Relaxed crystal structures

SrNb2O6 (P63/mcm), relaxed in r2SCAN:
{"group": "P6_3/mcm", "cell": {"a": 5.3, "c": 10.718}, "sites": [["Sr", "2a", 0, 0, 0.25], ["Nb", "4d", "1/3", "2/3", 0], ["O", "12k", 0.3801, 0, 0.1023]]}
